Computed properties of K2TeF2Cl4 (I4/mmm)

K2TeF2Cl4 was built from K2SeF2Cl4 (I4/mmm; itself a constructed crystal) by replacing Se by Te.

Method
Structure relaxed by HSE06 in the program VASP. Relaxed separately: r2SCAN (VASP) and the machine-learned potential SevenNet-l3i5.

Computing times, on virtual CPUs of a shared AMD EPYC server
Method | k-points | One run
HSE06 (VASP) | 3×3×3 | 4.5 min on 12 CPUs
r2SCAN (VASP) | 5×5×5 | 6 min on 2 CPUs
MN15-L (VASP) | 5×5×5 | 38 min on 4 CPUs
TPSS (VASP) | 5×5×5 | 13 min on 16 CPUs
DD-RSH-CAM (VASP) | 3×3×3 | 2.9 min on 12 CPUs
HSE06+BSE (VASP) | 5×5×5 | 25 min on 16 CPUs
SevenNet-l3i5 | n/a | under 1 s on 1 CPU
One run is the wall time to compute the 9-atom cell from scratch, at fixed geometry with those k-points, plus any analysis of its bands, orbitals and charges, which differs between methods. One run of DD-RSH-CAM (VASP) leaves out the run for its permittivity. Semilocal runs correct the energies, forces and stresses of HSE06 (VASP) for a coarse k-mesh, and a single run's time leaves them out. The time of a method with +BSE in its name includes its semilocal bands and screening, but not the run whose gap it borrows.

A machine-learned potential finds that this structure, once disturbed, distorts and gains at least 38 meV per atom. Spin-orbit coupling is left out of the properties listed below, though the crystal holds Te. The HSE06 k-mesh is coarse, which can put its gap about 0.05 eV off.

Structure
The crystal is tetragonal (I4/mmm). Its primitive cell in JSON:
{"lattice_angstrom": [[-3.6321, 3.6321, 4.5936], [3.6321, -3.6321, 4.5936], [3.6321, 3.6321, -4.5936]], "species": ["F", "F", "Cl", "Cl", "Cl", "Cl", "K", "K", "Te"], "fractional": [[0.2203, 0.2203, 0.0], [0.7797, 0.7797, 0.0], [0.2486, 0.2486, 0.4972], [0.7514, 0.7514, 0.5028], [0.2486, 0.7514, 0.0], [0.7514, 0.2486, 0.0], [0.75, 0.25, 0.5], [0.25, 0.75, 0.5], [0.0, 0.0, 0.0]]}

Stability
At 0 K, SevenNet-l3i5 finds it unstable, with imaginary vibration at the zone centre (down to 53i cm⁻¹).

Properties
Property | HSE06 | r2SCAN | SevenNet-l3i5
Band gap (eV) | 3.55 | 2.87 | n/a
Formation energy (eV/atom) | −1.649 | −1.794 | −1.685
Volume per atom (Å³) | 26.93 | 25.47 | 27.15
Harmonic-mean electron mass (m_e) | 0.821 | 0.821 | n/a

In HSE06 the gap is indirect. The hybrid DD-RSH-CAM in the program VASP disagrees on the band gap, giving 5.02 eV. Excitons were added by the Bethe-Salpeter equation (HSE06+BSE, in VASP), on r2SCAN bands moved rigidly to the gap of HSE06. In tests, such excitons' binding energies lay 10 to 90% above those of published calculations. The ions are held still. In a polar crystal their screening weakens the real binding, at times severalfold if it is well under 1 eV. The equation's k-mesh and limited bands can put its refractive index 5% off, or 10% near the absorption edge. HSE06's gap is often 1 to 3 eV too narrow in a wide-gap crystal, and about 1 eV in a thin film, which puts the excitons too low by as much, and an index up to 15% too high. In HSE06+BSE, the lowest direct exciton's binding energy is 1.18 eV, the lowest bright exciton's energy is 2.63 eV and the mean refractive index at 589 nm is 2.04. The binding energy counts from the smallest direct gap, and that exciton is bright.